Relaxed point defects in SeBa2BiLi (P63/mmc)

Each is one defect in a periodic cell, named by the atoms that it adds and removes. Nearby atoms may have rearranged, and its site needn't be the most stable one. Unless it was free, the lattice is the bulk crystal's, which may come from another functional.

One Se vacancy (Ba28Bi14Li14Se13), relaxed in r2SCAN+rVV10:
69
Lattice="9.7363 8.4319 0 2.4341 -12.6479 0 0 0 -16.649" pbc="T T T"
Ba 2.434 -9.792 -14.831
Ba 4.868 -5.621 -14.834
Ba 9.697 -5.644 -14.831
Ba 2.473 -1.428 -14.831
Ba 7.307 -1.403 -14.834
Ba 4.868 2.805 -14.834
Ba 9.732 2.814 -14.834
Li 0 0 -12.578
Li 4.872 -8.432 -12.471
Bi 2.435 -7.028 -12.483
Bi 7.303 -7.025 -12.483
Li 2.432 -4.22 -12.471
Li 7.3 -4.213 -12.471
Bi 4.866 -2.811 -12.483
Bi 9.736 -2.81 -12.497
Li 4.871 0.002 -12.469
Li 9.733 0.002 -12.469
Bi 2.435 1.405 -12.497
Bi 7.302 1.405 -12.479
Li 7.302 4.212 -12.469
Bi 9.736 5.62 -12.497
Ba 2.434 -9.852 -10.138
Ba 4.868 -5.621 -10.124
Ba 9.749 -5.614 -10.138
Ba 2.421 -1.398 -10.138
Ba 7.303 -1.407 -10.125
Ba 4.867 2.81 -10.125
Ba 9.737 2.812 -10.125
Se 4.866 -8.436 -8.324
Se 2.432 -4.212 -8.324
Se 7.306 -4.216 -8.324
Se 0 0 -8.325
Se 4.864 0 -8.325
Se 9.738 -0.004 -8.325
Se 7.304 4.22 -8.325
Ba 2.434 -7.028 -6.524
Ba 7.304 -7.026 -6.524
Ba 4.867 -2.809 -6.524
Ba 9.749 -2.818 -6.511
Ba 2.421 1.398 -6.511
Ba 7.302 1.405 -6.525
Ba 9.736 5.636 -6.511
Bi 2.435 -9.836 -4.152
Li 4.868 -8.428 -4.18
Bi 4.868 -5.621 -4.17
Bi 9.735 -5.621 -4.152
Li 2.437 -4.218 -4.18
Li 7.299 -4.218 -4.18
Bi 2.435 -1.406 -4.152
Bi 7.304 -1.405 -4.166
Li 4.87 -0.003 -4.178
Li 9.738 0.004 -4.178
Bi 4.867 2.809 -4.166
Bi 9.736 2.812 -4.166
Li 7.298 4.216 -4.178
Li 0 0 -4.071
Ba 2.438 -7.029 -1.815
Ba 7.303 -7.021 -1.815
Ba 4.864 -2.813 -1.815
Ba 9.697 -2.788 -1.818
Ba 2.474 1.428 -1.818
Ba 7.302 1.405 -1.815
Ba 9.736 5.576 -1.818
Se 4.874 -8.426 0.002
Se 2.437 -4.224 0.002
Se 7.294 -4.214 0.002
Se 4.876 -0.002 -0.002
Se 9.734 0.008 -0.002
Se 7.297 4.21 -0.002
